Relaxed structures from a DFT study of Ge on Si's site at the 90° Shockley partial in Si (Fd-3m)

They can include metastable forms and reference structures, such as a clean host or a free molecule. Learned potentials proposed many of the starting structures, and made any amorphous part.

The defect in the dipole's cell (GeSi575, charge -2), relaxed in r2SCAN:
576
Lattice="18.8602 -18.9094 0.0129 21.0645 18.9094 -0.0214 0 0 15.3992" pbc="T T T"
Si 19.64 -16.15 0.018
Si 21.829 -15.348 0.019
Si 15.065 -12.998 0.015
Si 21.736 -12.991 0.013
Si 17.287 -12.204 0.016
Si 23.921 -12.16 0.012
Si 10.547 -9.866 0.017
Si 17.253 -9.84 0.012
Si 23.891 -9.819 0.008
Si 19.478 -9.053 0.011
Si 19.506 -6.694 0.011
Si 26.111 -6.698 0
Si 8.264 -5.881 0.01
Si 15.062 -5.9 0.005
Si 21.731 -5.899 0.008
Si 28.325 -5.935 0.022
Si 28.359 -3.59 0.031
Si 15.166 -3.538 0.005
Si 21.834 -3.542 0.008
Si 3.681 -2.756 0.019
Si 17.432 -2.758 0.005
Si 24.066 -2.747 0
Si 17.747 -0.413 0.013
Si 1.082 0.396 0.029
Si 19.978 0.401 -0.006
Si 20.278 2.746 0.006
Si 34.008 2.705 0.015
Si 7.346 2.792 0.001
Si 13.759 2.887 0.016
Si 29.326 3.435 0.045
Si 22.521 3.549 0.005
Si 36.219 3.547 0.005
Si 15.971 3.596 0.006
Si 29.361 5.832 0.022
Si 16.027 5.933 0.009
Si 22.631 5.906 0.004
Si 31.605 6.644 0
Si 18.238 6.706 0.003
Si 24.871 6.685 0.007
Si 24.901 9.05 0.003
Si 11.644 9.061 -0.01
Si 18.254 9.053 0.004
Si 13.851 9.822 0.024
Si 20.462 9.848 -0.002
Si 27.134 9.834 0.014
Si 20.423 12.204 -0.004
Si 27.109 12.208 0.001
Si 16.018 12.94 -0.013
Si 22.633 12.996 -0.005
Si 22.537 15.355 -0.008
Si 18.099 16.133 -0.012
Si 3.35 -0.397 0.08
Si 7.636 0.429 0.071
Si 13.823 12.156 0.056
Si 30.578 -2.89 0.153
Si 13.361 0.604 0.262
Ge 31.11 -0.601 0.657
Si 11.147 0.613 1.255
Si 33.357 -0.607 1.671
Si 11.724 -3.43 1.805
Si 10.589 2.865 1.758
Si 16.32 -16.147 1.941
Si 18.522 -15.346 1.944
Si 18.419 -12.989 1.938
Si 25.025 -12.958 1.922
Si 13.89 -12.256 1.938
Si 20.626 -12.197 1.937
Si 13.887 -9.865 1.93
Si 20.589 -9.841 1.933
Si 27.183 -9.818 1.906
Si 16.124 -9.065 1.939
Si 29.403 -9.095 1.926
Si 9.43 -9.041 1.943
Si 22.797 -9.039 1.934
Si 29.393 -6.774 1.933
Si 16.158 -6.691 1.941
Si 22.82 -6.688 1.932
Si 9.437 -6.639 1.93
Si 18.401 -5.908 1.937
Si 25.035 -5.904 1.926
Si 11.684 -5.827 1.869
Si 25.119 -3.551 1.927
Si 4.838 -3.532 1.948
Si 18.508 -3.547 1.939
Si 33.742 -2.899 1.929
Si 14.055 -2.706 1.908
Si 20.752 -2.748 1.93
Si 21.045 -0.4 1.912
Si 27.587 -0.42 1.89
Si 23.308 0.398 1.863
Si 37.706 0.402 1.913
Si 16.986 2.749 1.937
Si 23.629 2.743 1.919
Si 4.079 2.762 1.934
Si 32.724 3.385 1.933
Si 19.21 3.544 1.933
Si 25.916 3.498 1.916
Si 6.231 3.609 1.905
Si 12.726 3.724 1.921
Si 32.716 5.8 1.922
Si 19.312 5.898 1.929
Si 25.994 5.872 1.921
Si 12.744 6.032 1.93
Si 14.96 6.733 1.934
Si 21.534 6.699 1.928
Si 8.345 6.769 1.861
Si 28.269 9.03 1.938
Si 14.958 9.062 1.945
Si 21.564 9.058 1.926
Si 17.157 9.845 1.929
Si 23.787 9.849 1.926
Si 17.116 12.189 1.926
Si 23.759 12.213 1.923
Si 19.309 12.988 1.922
Si 25.983 13.011 1.926
Si 19.208 15.339 1.914
Si 21.394 16.143 1.915
Si 21.079 18.502 1.925
Si 31.589 -6.015 2.022
Si 27.337 -2.78 1.958
Si 7.062 -2.705 1.956
Si 14.544 -0.382 2.007
Si 4.482 0.415 2
Si 16.758 0.397 1.961
Si 30.372 2.659 2.038
Si 28.25 6.634 1.96
Si 31.566 -3.69 2.09
Si 6.797 -0.338 2.107
Si 29.768 0.368 2.348
Si 11.248 -0.346 3.463
Si 34.254 0.338 3.684
Si 9.478 3.683 3.693
Si 26.084 -9.065 3.838
Si 12.772 -9.032 3.846
Si 26.081 -6.736 3.85
Si 12.791 -6.636 3.824
Si 24.053 -2.753 3.848
Si 10.665 -2.651 3.753
Si 24.277 -0.401 3.826
Si 36.565 -0.417 3.786
Si 1.103 0.404 3.845
Si 26.49 0.379 3.782
Si 33.981 2.704 3.83
Si 13.703 2.777 3.827
Si 22.532 3.544 3.845
Si 36.205 3.531 3.836
Si 22.64 5.905 3.847
Si 9.454 6.008 3.764
Si 24.882 6.688 3.844
Si 18.244 9.036 3.85
Si 24.917 9.062 3.845
Si 20.415 12.194 3.847
Si 27.151 12.254 3.846
Si 22.623 12.986 3.846
Si 22.52 15.343 3.84
Si 18.103 16.144 3.838
Si 19.647 -16.146 3.869
Si 21.834 -15.341 3.87
Si 15.058 -13.013 3.858
Si 21.733 -12.991 3.862
Si 17.282 -12.216 3.861
Si 23.925 -12.192 3.857
Si 10.547 -9.871 3.863
Si 17.254 -9.852 3.859
Si 23.884 -9.848 3.855
Si 19.477 -9.061 3.858
Si 19.507 -6.702 3.856
Si 28.298 -6.035 3.853
Si 15.047 -5.875 3.863
Si 21.728 -5.902 3.855
Si 8.325 -5.803 3.864
Si 28.315 -3.726 3.863
Si 34.812 -3.615 3.881
Si 15.125 -3.501 3.869
Si 21.829 -3.548 3.851
Si 8.317 -3.389 3.854
Si 3.657 -2.765 3.864
Si 17.412 -2.746 3.865
Si 3.336 -0.404 3.87
Si 17.732 -0.402 3.921
Si 13.445 0.419 3.899
Si 19.995 0.396 3.872
Si 20.288 2.745 3.854
Si 26.984 2.704 3.877
Si 7.302 2.893 3.856
Si 15.921 3.548 3.857
Si 29.355 5.831 3.918
Si 16.006 5.9 3.858
Si 31.604 6.637 3.855
Si 18.221 6.685 3.852
Si 11.649 6.77 3.851
Si 11.639 9.091 3.858
Si 13.859 9.812 3.878
Si 20.452 9.838 3.851
Si 27.154 9.863 3.855
Si 13.838 12.134 3.91
Si 16.017 12.952 3.862
Si 30.451 -2.865 4.022
Si 29.314 3.436 3.984
Si 7.712 0.603 4.123
Si 29.889 -0.613 4.538
Si 9.918 0.605 5.122
Si 27.675 -0.607 5.526
Si 10.456 2.85 5.626
Si 11.715 -3.438 5.738
Si 33.406 -0.432 5.714
Si 37.696 0.394 5.706
Si 8.359 6.75 5.714
Si 21.102 18.51 5.743
Si 16.297 -16.156 5.787
Si 18.506 -15.357 5.792
Si 18.409 -12.998 5.789
Si 25.024 -12.943 5.795
Si 13.933 -12.21 5.783
Si 20.618 -12.207 5.788
Si 20.579 -9.851 5.786
Si 13.907 -9.836 5.771
Si 27.191 -9.826 5.759
Si 16.14 -9.053 5.781
Si 22.787 -9.056 5.779
Si 29.398 -9.064 5.793
Si 9.429 -9.046 5.789
Si 16.17 -6.688 5.778
Si 22.803 -6.709 5.781
Si 29.389 -6.741 5.801
Si 9.437 -6.647 5.785
Si 31.595 -6 5.842
Si 18.41 -5.909 5.781
Si 25.014 -5.937 5.775
Si 11.68 -5.834 5.762
Si 18.519 -3.553 5.779
Si 25.069 -3.601 5.778
Si 4.822 -3.549 5.779
Si 27.28 -2.891 5.768
Si 33.695 -2.795 5.783
Si 7.033 -2.708 5.77
Si 14.019 -2.7 5.818
Si 20.762 -2.75 5.779
Si 21.06 -0.404 5.791
Si 4.323 0.409 5.821
Si 16.599 0.403 5.845
Si 23.288 0.411 5.773
Si 16.975 2.743 5.784
Si 4.083 2.773 5.782
Si 23.608 2.755 5.78
Si 19.207 3.538 5.776
Si 25.874 3.536 5.78
Si 32.85 3.506 5.787
Si 6.241 3.631 5.8
Si 12.673 3.577 5.754
Si 12.712 5.924 5.761
Si 19.31 5.896 5.776
Si 25.979 5.899 5.78
Si 32.778 5.88 5.775
Si 14.926 6.689 5.784
Si 21.535 6.691 5.773
Si 28.229 6.673 5.811
Si 14.941 9.029 5.799
Si 21.563 9.05 5.773
Si 28.261 9.054 5.788
Si 17.149 9.812 5.776
Si 23.788 9.837 5.772
Si 17.12 12.155 5.772
Si 23.755 12.201 5.768
Si 19.305 12.986 5.77
Si 25.976 12.996 5.769
Si 19.213 15.344 5.765
Si 21.402 16.146 5.766
Si 31.567 -3.676 5.894
Si 6.533 -0.373 5.883
Si 14.28 -0.341 5.945
Si 30.625 2.681 5.889
Si 31.22 0.371 6.175
Si 9.823 -0.372 7.31
Si 26.755 0.339 7.539
Si 10.416 -2.681 7.596
Si 24.437 -0.407 7.639
Si 34.51 0.37 7.602
Si 9.474 3.675 7.586
Si 9.446 5.998 7.64
Si 19.642 -16.149 7.718
Si 21.83 -15.347 7.718
Si 15.066 -12.998 7.714
Si 21.737 -12.99 7.713
Si 17.287 -12.204 7.716
Si 23.922 -12.159 7.711
Si 10.547 -9.865 7.716
Si 17.253 -9.84 7.712
Si 23.893 -9.817 7.707
Si 12.779 -9.054 7.697
Si 19.478 -9.053 7.711
Si 26.101 -9.034 7.684
Si 12.81 -6.672 7.675
Si 19.506 -6.694 7.71
Si 26.115 -6.693 7.7
Si 8.264 -5.881 7.709
Si 15.061 -5.9 7.705
Si 21.73 -5.9 7.707
Si 28.33 -5.928 7.722
Si 28.368 -3.581 7.73
Si 34.802 -3.635 7.684
Si 8.193 -3.508 7.698
Si 15.166 -3.538 7.705
Si 21.833 -3.542 7.708
Si 3.682 -2.756 7.719
Si 17.432 -2.758 7.704
Si 24.064 -2.747 7.699
Si 17.747 -0.413 7.713
Si 36.72 -0.412 7.662
Si 1.085 0.397 7.728
Si 19.976 0.401 7.694
Si 20.277 2.746 7.705
Si 27.021 2.698 7.666
Si 34.01 2.705 7.714
Si 7.347 2.792 7.7
Si 13.759 2.887 7.716
Si 29.325 3.437 7.746
Si 22.52 3.55 7.705
Si 36.22 3.547 7.704
Si 15.971 3.595 7.706
Si 29.361 5.833 7.722
Si 16.027 5.932 7.708
Si 22.63 5.906 7.704
Si 31.605 6.645 7.699
Si 11.653 6.737 7.681
Si 18.238 6.705 7.703
Si 24.87 6.685 7.706
Si 11.644 9.061 7.689
Si 18.254 9.052 7.704
Si 24.901 9.05 7.703
Si 13.851 9.823 7.723
Si 20.462 9.848 7.698
Si 27.133 9.835 7.714
Si 20.424 12.204 7.695
Si 27.109 12.209 7.701
Si 16.018 12.939 7.688
Si 22.633 12.995 7.694
Si 22.537 15.354 7.692
Si 18.099 16.133 7.688
Si 3.351 -0.397 7.78
Si 7.637 0.429 7.771
Si 13.823 12.157 7.755
Si 30.585 -2.853 7.855
Si 13.361 0.604 7.961
Si 31.124 -0.608 8.36
Si 11.147 0.613 8.954
Si 33.331 -0.606 9.361
Si 11.724 -3.43 9.505
Si 10.589 2.865 9.458
Si 16.322 -16.147 9.641
Si 18.523 -15.345 9.643
Si 18.419 -12.989 9.638
Si 25.025 -12.958 9.622
Si 13.89 -12.256 9.637
Si 20.627 -12.197 9.636
Si 13.887 -9.865 9.629
Si 20.589 -9.841 9.632
Si 27.183 -9.818 9.606
Si 16.124 -9.065 9.638
Si 29.403 -9.095 9.625
Si 9.43 -9.04 9.643
Si 22.797 -9.039 9.633
Si 29.392 -6.774 9.632
Si 16.158 -6.691 9.64
Si 22.82 -6.689 9.631
Si 9.437 -6.639 9.63
Si 18.401 -5.908 9.636
Si 25.035 -5.904 9.625
Si 11.684 -5.827 9.569
Si 25.119 -3.551 9.626
Si 4.838 -3.532 9.648
Si 18.508 -3.547 9.639
Si 33.74 -2.897 9.627
Si 14.055 -2.706 9.608
Si 20.752 -2.748 9.629
Si 21.044 -0.399 9.612
Si 27.591 -0.422 9.583
Si 23.307 0.398 9.563
Si 37.709 0.402 9.611
Si 16.986 2.749 9.637
Si 23.628 2.743 9.619
Si 4.079 2.762 9.633
Si 32.725 3.386 9.63
Si 19.21 3.544 9.633
Si 25.915 3.498 9.615
Si 6.232 3.609 9.605
Si 12.726 3.724 9.621
Si 32.716 5.801 9.62
Si 19.312 5.898 9.629
Si 25.994 5.872 9.621
Si 12.744 6.032 9.629
Si 14.96 6.732 9.633
Si 21.533 6.699 9.628
Si 8.345 6.769 9.561
Si 28.269 9.032 9.637
Si 14.958 9.061 9.643
Si 21.564 9.058 9.626
Si 17.157 9.845 9.629
Si 23.787 9.849 9.625
Si 17.116 12.188 9.626
Si 23.76 12.213 9.623
Si 19.309 12.987 9.621
Si 25.983 13.011 9.626
Si 19.208 15.338 9.613
Si 21.395 16.143 9.615
Si 21.082 18.502 9.624
Si 31.587 -6.013 9.718
Si 27.337 -2.78 9.656
Si 7.063 -2.705 9.656
Si 14.544 -0.382 9.707
Si 4.483 0.415 9.7
Si 16.758 0.397 9.661
Si 30.376 2.649 9.73
Si 28.25 6.636 9.659
Si 31.565 -3.688 9.787
Si 6.797 -0.338 9.806
Si 29.788 0.344 10.013
Si 11.247 -0.346 11.162
Si 34.254 0.337 11.373
Si 9.477 3.683 11.393
Si 26.084 -9.066 11.538
Si 12.772 -9.032 11.546
Si 26.081 -6.737 11.549
Si 12.791 -6.636 11.524
Si 24.054 -2.753 11.547
Si 10.665 -2.651 11.453
Si 24.282 -0.4 11.524
Si 36.565 -0.417 11.481
Si 1.104 0.405 11.545
Si 26.497 0.378 11.478
Si 33.981 2.703 11.527
Si 13.703 2.777 11.527
Si 22.532 3.544 11.545
Si 36.205 3.53 11.535
Si 22.64 5.905 11.547
Si 9.454 6.008 11.463
Si 24.882 6.688 11.543
Si 18.244 9.036 11.55
Si 24.917 9.062 11.545
Si 20.415 12.194 11.547
Si 27.151 12.254 11.546
Si 22.623 12.986 11.545
Si 22.52 15.343 11.54
Si 18.103 16.144 11.537
Si 19.648 -16.146 11.568
Si 21.834 -15.341 11.569
Si 15.059 -13.013 11.557
Si 21.733 -12.991 11.562
Si 17.282 -12.216 11.56
Si 23.925 -12.192 11.557
Si 10.547 -9.871 11.563
Si 17.254 -9.852 11.558
Si 23.884 -9.848 11.554
Si 19.477 -9.061 11.557
Si 19.507 -6.702 11.556
Si 28.297 -6.037 11.552
Si 15.047 -5.875 11.563
Si 21.729 -5.902 11.554
Si 8.325 -5.803 11.563
Si 28.314 -3.728 11.561
Si 34.81 -3.612 11.579
Si 15.125 -3.501 11.569
Si 21.83 -3.548 11.551
Si 8.317 -3.389 11.554
Si 3.657 -2.765 11.563
Si 17.412 -2.746 11.565
Si 3.337 -0.404 11.569
Si 17.732 -0.402 11.621
Si 13.445 0.419 11.599
Si 19.995 0.396 11.572
Si 20.288 2.745 11.554
Si 26.985 2.703 11.576
Si 7.302 2.893 11.556
Si 15.921 3.548 11.557
Si 29.356 5.828 11.613
Si 16.006 5.9 11.558
Si 31.604 6.637 11.554
Si 18.221 6.685 11.552
Si 11.649 6.77 11.55
Si 11.638 9.091 11.557
Si 13.859 9.811 11.575
Si 20.452 9.838 11.551
Si 27.154 9.862 11.555
Si 13.838 12.134 11.606
Si 16.016 12.954 11.561
Si 30.452 -2.871 11.72
Si 29.315 3.432 11.675
Si 7.712 0.603 11.823
Si 29.892 -0.618 12.216
Si 9.917 0.605 12.822
Si 27.682 -0.608 13.223
Si 10.456 2.85 13.326
Si 11.715 -3.438 13.438
Si 33.412 -0.428 13.405
Si 37.695 0.395 13.402
Si 8.359 6.749 13.413
Si 21.102 18.51 13.441
Si 16.296 -16.156 13.486
Si 18.505 -15.357 13.491
Si 18.409 -12.999 13.489
Si 25.024 -12.943 13.495
Si 13.933 -12.209 13.483
Si 20.618 -12.207 13.488
Si 20.579 -9.851 13.485
Si 13.907 -9.835 13.47
Si 27.19 -9.827 13.458
Si 16.14 -9.053 13.481
Si 22.787 -9.056 13.479
Si 29.397 -9.065 13.493
Si 9.429 -9.046 13.489
Si 16.171 -6.687 13.478
Si 22.803 -6.709 13.481
Si 29.388 -6.742 13.501
Si 9.437 -6.647 13.485
Si 31.596 -6.007 13.539
Si 18.41 -5.909 13.48
Si 25.014 -5.937 13.474
Si 11.68 -5.834 13.462
Si 18.52 -3.553 13.479
Si 25.07 -3.6 13.477
Si 4.822 -3.55 13.479
Si 27.281 -2.892 13.466
Si 33.693 -2.794 13.483
Si 7.032 -2.708 13.47
Si 14.019 -2.7 13.518
Si 20.763 -2.75 13.478
Si 21.062 -0.404 13.49
Si 4.323 0.408 13.521
Si 16.599 0.404 13.544
Si 23.292 0.41 13.472
Si 16.975 2.743 13.484
Si 4.083 2.773 13.482
Si 23.609 2.755 13.48
Si 19.207 3.538 13.476
Si 25.875 3.535 13.479
Si 32.851 3.507 13.485
Si 6.24 3.631 13.499
Si 12.673 3.578 13.453
Si 12.712 5.924 13.461
Si 19.31 5.896 13.476
Si 25.979 5.898 13.479
Si 32.779 5.88 13.474
Si 14.926 6.69 13.483
Si 21.535 6.691 13.473
Si 28.23 6.67 13.509
Si 14.941 9.03 13.498
Si 21.563 9.05 13.473
Si 28.262 9.052 13.486
Si 17.149 9.813 13.475
Si 23.788 9.837 13.472
Si 17.12 12.156 13.471
Si 23.755 12.201 13.467
Si 19.305 12.987 13.47
Si 25.976 12.996 13.469
Si 19.213 15.344 13.464
Si 21.402 16.146 13.465
Si 31.568 -3.685 13.59
Si 6.533 -0.373 13.583
Si 14.28 -0.341 13.645
Si 30.625 2.687 13.581
Si 31.228 0.383 13.832
Si 9.822 -0.372 15.01
Si 26.761 0.339 15.239
Si 10.416 -2.681 15.295
Si 24.441 -0.407 15.339
Si 34.512 0.371 15.299
Si 9.473 3.675 15.286
Si 9.446 5.998 15.34
Si 12.779 -9.054 15.397
Si 26.099 -9.038 15.384
Si 12.811 -6.672 15.374
Si 34.801 -3.634 15.382
Si 8.192 -3.508 15.397
Si 36.722 -0.411 15.359
Si 27.022 2.698 15.365
Si 11.653 6.738 15.381
